Relaxed surfaces of Bi2Rh2Ir7Sn8Hg (R-3m)

Miller indices refer to the conventional cell with roughly a = 4.0 Å, c = 182.8 Å. A slab's termination, or an adsorbate's site, needn't be the most stable one. Unless it was free, the lattice is the bulk crystal's, which may come from another functional.

A (0001) slab (4 Bi, 2 Hg, 14 Ir, 4 Rh and 16 Sn atoms), relaxed in r2SCAN:
40
Lattice="3.9699 0 0 -1.9849 3.438 0 0 0 73.3473" pbc="T T F"
Hg 0 0 7.112
Bi 1.985 1.146 9.655
Rh 0 2.292 11.131
Sn 0 0 12.593
Ir 0 2.292 13.978
Sn 1.985 1.146 15.397
Ir 0 2.292 16.797
Sn 0 0 18.222
Ir 0 2.292 19.624
Sn 1.985 1.146 21.037
Ir 0 2.292 22.45
Sn 0 0 23.862
Ir 0 2.292 25.275
Sn 1.985 1.146 26.684
Ir 0 2.292 28.104
Sn 0 0 29.511
Ir 0 2.292 30.926
Sn 1.985 1.146 32.342
Rh 0 2.292 33.759
Bi 0 0 35.31
Bi 1.985 1.146 38.038
Rh 0 2.292 39.588
Sn 0 0 41.005
Ir 0 2.292 42.422
Sn 1.985 1.146 43.836
Ir 0 2.292 45.244
Sn 0 0 46.663
Ir 0 2.292 48.072
Sn 1.985 1.146 49.486
Ir 0 2.292 50.897
Sn 0 0 52.31
Ir 0 2.292 53.724
Sn 1.985 1.146 55.126
Ir 0 2.292 56.551
Sn 0 0 57.95
Ir 0 2.292 59.369
Sn 1.985 1.146 60.755
Rh 0 2.292 62.217
Bi 0 0 63.692
Hg 1.985 1.146 66.235

A (01-18) slab (16 Bi, 8 Hg, 56 Ir, 16 Rh and 64 Sn atoms), relaxed in r2SCAN with the first 96 atoms held:
160
Lattice="3.9699 0 0 0 61.5984 0 0 0 30.701" pbc="T T F"
Sn 0 2.914 11.461
Ir 0 18.637 11.51
Rh 0 34.299 11.55
Sn 1.985 41.468 11.47
Rh 1.985 57.181 11.517
Sn 1.985 11.476 11.591
Sn 0 50.017 11.598
Ir 0 21.42 11.929
Ir 0 37.108 11.972
Sn 0 8.512 12.304
Sn 1.985 47.053 12.31
Rh 1.985 1.347 12.385
Sn 1.985 17.06 12.432
Rh 0 24.229 12.352
Ir 0 39.891 12.391
Sn 0 55.615 12.44
Bi 1.985 32.616 12.455
Ir 1.985 4.149 12.806
Ir 0 42.692 12.813
Sn 0 14.1 13.145
Ir 1.985 6.939 13.226
Hg 0 30.095 13.235
Ir 0 45.485 13.233
Sn 1.985 52.641 13.151
Sn 1.985 22.642 13.272
Sn 1.985 38.333 13.316
Bi 0 61.231 13.285
Ir 1.985 9.738 13.648
Ir 0 48.279 13.654
Sn 0 19.684 13.986
Sn 0 35.375 14.029
Bi 1.985 58.384 14.016
Sn 0 5.375 14.15
Ir 1.985 12.532 14.068
Hg 1.985 27.922 14.067
Ir 0 51.077 14.075
Sn 1.985 43.916 14.156
Ir 1.985 15.325 14.488
Ir 0 53.868 14.495
Bi 0 25.401 14.846
Sn 1.985 2.402 14.861
Ir 1.985 18.126 14.91
Rh 1.985 33.788 14.949
Sn 0 40.956 14.869
Rh 0 56.67 14.917
Sn 0 10.964 14.991
Sn 1.985 49.505 14.997
Ir 1.985 20.909 15.329
Ir 1.985 36.596 15.372
Sn 1.985 8 15.704
Sn 0 46.541 15.71
Rh 0 0.835 15.784
Sn 0 16.549 15.832
Rh 1.985 23.717 15.752
Ir 1.985 39.379 15.791
Sn 1.985 55.103 15.84
Bi 0 32.104 15.855
Ir 0 3.637 16.206
Ir 1.985 42.18 16.213
Sn 1.985 13.589 16.545
Ir 0 6.427 16.626
Hg 1.985 29.583 16.634
Ir 1.985 44.973 16.633
Sn 0 52.13 16.551
Sn 0 22.13 16.672
Sn 0 37.821 16.715
Bi 1.985 60.719 16.685
Ir 0 9.226 17.047
Ir 1.985 47.767 17.053
Sn 1.985 19.172 17.385
Sn 1.985 34.863 17.429
Bi 0 57.872 17.416
Sn 1.985 4.864 17.549
Ir 0 12.02 17.468
Hg 0 27.41 17.466
Ir 1.985 50.566 17.475
Sn 0 43.404 17.556
Ir 0 14.813 17.888
Ir 1.985 53.356 17.895
Bi 1.985 24.889 18.246
Sn 0 1.89 18.261
Ir 0 17.614 18.31
Rh 0 33.276 18.349
Sn 1.985 40.444 18.269
Rh 1.985 56.158 18.316
Sn 1.985 10.452 18.391
Sn 0 48.993 18.397
Ir 0 20.397 18.729
Ir 0 36.084 18.772
Sn 0 7.488 19.103
Sn 1.985 46.029 19.11
Rh 1.985 0.324 19.184
Sn 1.985 16.037 19.231
Rh 0 23.205 19.151
Ir 0 38.868 19.191
Sn 0 54.591 19.24
Sn 0 36.246 7.626
Rh 1.985 34.701 8.303
Sn 0 41.921 8.348
Sn 1.985 3.277 8.479
Ir 1.985 37.666 8.525
Ir 1.985 40.327 8.993
Rh 0 1.738 9.137
Bi 0 32.997 9.142
Sn 1.985 8.956 9.197
Sn 0 47.512 9.207
Ir 0 4.688 9.394
Ir 1.985 43.238 9.433
Ir 0 7.363 9.836
Ir 1.985 45.929 9.839
Hg 1.985 30.497 9.878
Sn 0 38.828 9.925
Bi 1.985 0.021 9.988
Sn 1.985 14.571 10.042
Sn 0 53.119 10.042
Ir 0 10.285 10.267
Ir 1.985 48.845 10.276
Hg 0 28.317 10.603
Sn 1.985 35.936 10.604
Ir 0 12.985 10.671
Ir 1.985 51.54 10.678
Sn 1.985 5.864 10.767
Sn 1.985 20.168 10.779
Sn 0 44.421 10.771
Bi 0 58.889 10.938
Ir 0 15.903 11.11
Ir 1.985 54.432 11.133
Bi 1.985 25.873 11.622
Bi 1.985 31.632 19.079
Ir 1.985 3.073 19.568
Ir 0 41.602 19.591
Bi 0 60.215 19.763
Sn 0 13.083 19.93
Sn 1.985 37.337 19.922
Sn 1.985 51.641 19.934
Ir 1.985 5.965 20.023
Ir 0 44.519 20.03
Sn 1.985 21.569 20.097
Hg 0 29.188 20.098
Ir 1.985 8.66 20.425
Ir 0 47.22 20.434
Sn 0 4.386 20.659
Sn 1.985 42.934 20.659
Bi 1.985 57.484 20.713
Sn 0 18.677 20.776
Hg 1.985 27.007 20.823
Ir 1.985 11.575 20.862
Ir 0 50.142 20.865
Ir 1.985 14.267 21.268
Ir 0 52.816 21.307
Sn 0 9.993 21.494
Sn 1.985 48.549 21.504
Bi 0 24.508 21.559
Rh 0 55.767 21.564
Ir 1.985 17.177 21.708
Ir 1.985 19.839 22.176
Sn 1.985 54.228 22.222
Sn 0 15.584 22.353
Rh 1.985 22.804 22.398
Sn 0 21.259 23.075

A (10-14) slab (12 Bi, 6 Hg, 42 Ir, 12 Rh and 48 Sn atoms), relaxed in r2SCAN with the first 60 atoms held:
120
Lattice="3.9699 0 0 0 61.0846 0 0 0 27.6645" pbc="T T F"
Bi 0 1.177 11.445
Sn 1.985 15.509 11.516
Hg 0 31.38 11.471
Ir 1.985 46.641 11.471
Ir 1.985 43.825 11.683
Sn 1.985 9.873 11.94
Rh 0 25.465 11.916
Ir 1.985 41.001 11.896
Sn 0 56.599 11.871
Ir 0 22.633 12.129
Ir 1.985 38.194 12.107
Ir 0 19.826 12.34
Rh 1.985 35.362 12.32
Sn 0 50.953 12.296
Sn 1.985 4.228 12.365
Ir 0 17.001 12.553
Sn 0 45.318 12.72
Ir 0 14.185 12.765
Hg 1.985 29.447 12.765
Bi 1.985 59.649 12.791
Ir 0 11.368 12.977
Sn 0 39.687 13.144
Ir 0 8.546 13.189
Sn 1.985 24.122 13.166
Sn 1.985 53.858 13.227
Ir 0 5.732 13.401
Rh 0 2.906 13.614
Sn 1.985 18.494 13.59
Bi 0 33.922 13.578
Sn 1.985 48.222 13.651
Sn 1.985 12.862 14.014
Bi 0 27.163 14.087
Sn 1.985 42.591 14.075
Rh 0 58.178 14.051
Ir 0 55.353 14.264
Sn 1.985 7.226 14.438
Sn 0 21.397 14.52
Sn 1.985 36.962 14.498
Ir 0 52.539 14.475
Ir 0 49.717 14.688
Bi 1.985 1.435 14.873
Sn 0 15.767 14.944
Hg 1.985 31.638 14.899
Ir 0 46.899 14.9
Ir 0 44.083 15.112
Rh 1.985 25.723 15.344
Ir 0 41.259 15.324
Sn 1.985 56.857 15.3
Sn 0 10.131 15.368
Ir 0 38.452 15.536
Ir 1.985 22.891 15.557
Rh 0 35.62 15.749
Sn 1.985 51.211 15.725
Sn 0 4.486 15.793
Ir 1.985 20.084 15.769
Ir 1.985 17.259 15.981
Sn 1.985 45.576 16.149
Ir 1.985 14.443 16.193
Hg 0 29.705 16.194
Bi 0 59.907 16.219
Bi 0 26.532 7.471
Sn 0 20.942 7.927
Sn 0 15.288 8.387
Ir 1.985 22.481 8.683
Sn 0 9.632 8.813
Rh 1.985 25.367 8.789
Ir 1.985 19.516 8.859
Ir 1.985 16.817 9.136
Hg 0 29.213 9.096
Sn 0 3.997 9.317
Ir 1.985 13.886 9.356
Ir 1.985 11.162 9.561
Bi 0 59.518 9.703
Ir 1.985 8.233 9.786
Sn 0 23.848 9.754
Ir 1.985 5.537 9.95
Sn 0 53.652 10.091
Sn 0 18.262 10.17
Rh 1.985 2.627 10.257
Sn 0 48.014 10.499
Sn 0 12.609 10.599
Rh 1.985 57.996 10.674
Bi 1.985 27.033 10.843
Sn 0 42.341 10.876
Ir 1.985 55.172 10.863
Sn 0 6.967 11.032
Sn 1.985 21.135 10.999
Ir 1.985 52.251 11.054
Ir 1.985 49.537 11.259
Sn 0 36.712 11.375
Sn 0 24.372 16.289
Ir 1.985 11.547 16.406
Ir 1.985 8.834 16.61
Sn 0 54.118 16.632
Sn 1.985 39.95 16.665
Ir 1.985 5.912 16.801
Sn 0 18.744 16.789
Bi 1.985 34.051 16.821
Rh 1.985 3.088 16.991
Sn 0 48.475 17.066
Sn 0 13.071 17.166
Rh 1.985 58.458 17.407
Sn 0 42.822 17.494
Sn 0 7.433 17.574
Ir 1.985 55.548 17.714
Sn 0 37.236 17.91
Ir 1.985 52.851 17.879
Bi 0 1.567 17.961
Ir 1.985 49.922 18.104
Ir 1.985 47.198 18.308
Sn 0 57.087 18.348
Ir 1.985 44.267 18.529
Hg 0 31.872 18.568
Ir 1.985 41.569 18.806
Rh 1.985 35.718 18.875
Sn 0 51.453 18.852
Ir 1.985 38.603 18.981
Sn 0 45.796 19.277
Sn 0 40.143 19.737
Bi 0 34.553 20.194

A (10-11) slab (12 Bi, 6 Hg, 42 Ir, 12 Rh and 48 Sn atoms), relaxed in r2SCAN with the first 44 atoms held:
120
Lattice="3.9699 0 0 -1.9849 60.9231 0 0 0 24.6447" pbc="T T F"
Sn 0 39.663 10.431
Bi 0 33.882 10.54
Bi 0 27.105 10.667
Sn 0 21.325 10.776
Sn 0 15.679 10.882
Sn 0 10.029 10.989
Sn 0 4.369 11.095
Bi 1.985 59.613 11.202
Sn 1.985 53.807 11.311
Sn 1.985 48.156 11.418
Sn 1.985 42.509 11.524
Sn 1.985 36.866 11.63
Hg 1.985 31.528 11.73
Rh 1.985 25.597 11.842
Ir 1.985 19.943 11.948
Ir 1.985 22.757 11.895
Ir 1.985 17.111 12.002
Ir 1.985 11.463 12.108
Ir 1.985 14.288 12.055
Ir 1.985 5.812 12.214
Ir 1.985 8.633 12.161
Rh 1.985 2.979 12.268
Ir 0 55.241 12.43
Rh 0 58.074 12.377
Ir 0 49.59 12.537
Ir 0 52.42 12.484
Ir 0 43.941 12.643
Ir 0 46.765 12.59
Ir 0 38.295 12.749
Ir 0 41.109 12.696
Rh 0 35.456 12.803
Hg 0 29.525 12.914
Sn 0 24.186 13.015
Sn 0 18.543 13.121
Sn 0 12.896 13.227
Sn 0 7.246 13.333
Bi 0 1.439 13.443
Sn 1.985 56.684 13.55
Sn 1.985 51.024 13.656
Sn 1.985 45.373 13.762
Sn 1.985 39.728 13.869
Bi 1.985 33.947 13.977
Bi 1.985 27.17 14.105
Sn 1.985 21.389 14.214
Bi 1.985 26.972 7.344
Sn 1.985 21.309 7.652
Sn 1.985 15.623 7.754
Sn 1.985 9.938 7.858
Bi 0 59.657 8.049
Sn 1.985 4.229 8.102
Hg 0 31.484 8.197
Sn 0 53.823 8.197
Sn 0 48.122 8.298
Sn 0 42.449 8.382
Ir 0 19.843 8.516
Ir 0 22.788 8.496
Rh 0 25.584 8.459
Sn 0 36.791 8.544
Ir 0 14.168 8.639
Ir 0 17.112 8.581
Ir 0 5.774 8.748
Ir 0 11.431 8.683
Ir 0 8.487 8.757
Rh 0 2.819 8.983
Ir 1.985 52.34 9.048
Rh 1.985 58.105 8.96
Ir 1.985 49.61 9.122
Ir 1.985 55.287 9.065
Ir 1.985 43.931 9.221
Ir 1.985 46.66 9.17
Hg 1.985 29.374 9.288
Ir 1.985 38.283 9.295
Ir 1.985 40.994 9.269
Rh 1.985 35.367 9.431
Sn 1.985 24.151 9.606
Sn 1.985 18.491 9.697
Sn 1.985 12.822 9.803
Sn 1.985 7.145 9.916
Bi 1.985 1.233 10.043
Sn 0 56.701 10.134
Sn 0 50.992 10.23
Sn 0 45.316 10.339
Sn 1.985 15.737 14.306
Sn 1.985 10.06 14.414
Sn 1.985 4.351 14.51
Bi 0 59.819 14.602
Sn 0 53.907 14.728
Sn 0 48.23 14.842
Sn 0 42.561 14.948
Sn 0 36.901 15.039
Rh 0 25.686 15.214
Ir 0 22.77 15.35
Ir 0 17.121 15.424
Ir 0 20.059 15.376
Hg 0 31.678 15.356
Ir 0 11.443 15.523
Ir 0 14.392 15.475
Ir 0 5.766 15.58
Ir 0 8.712 15.597
Rh 0 2.947 15.685
Rh 1.985 58.233 15.662
Ir 1.985 52.566 15.888
Ir 1.985 55.278 15.896
Ir 1.985 46.885 16.006
Ir 1.985 49.622 15.961
Sn 1.985 24.261 16.101
Ir 1.985 38.265 16.148
Ir 1.985 41.21 16.129
Ir 1.985 43.94 16.064
Rh 1.985 35.469 16.186
Sn 1.985 12.931 16.347
Sn 1.985 18.603 16.263
Sn 1.985 7.229 16.448
Hg 1.985 29.568 16.448
Sn 0 56.823 16.543
Bi 1.985 1.395 16.596
Sn 0 51.114 16.787
Sn 0 45.43 16.891
Sn 0 39.743 16.992
Bi 0 34.08 17.301
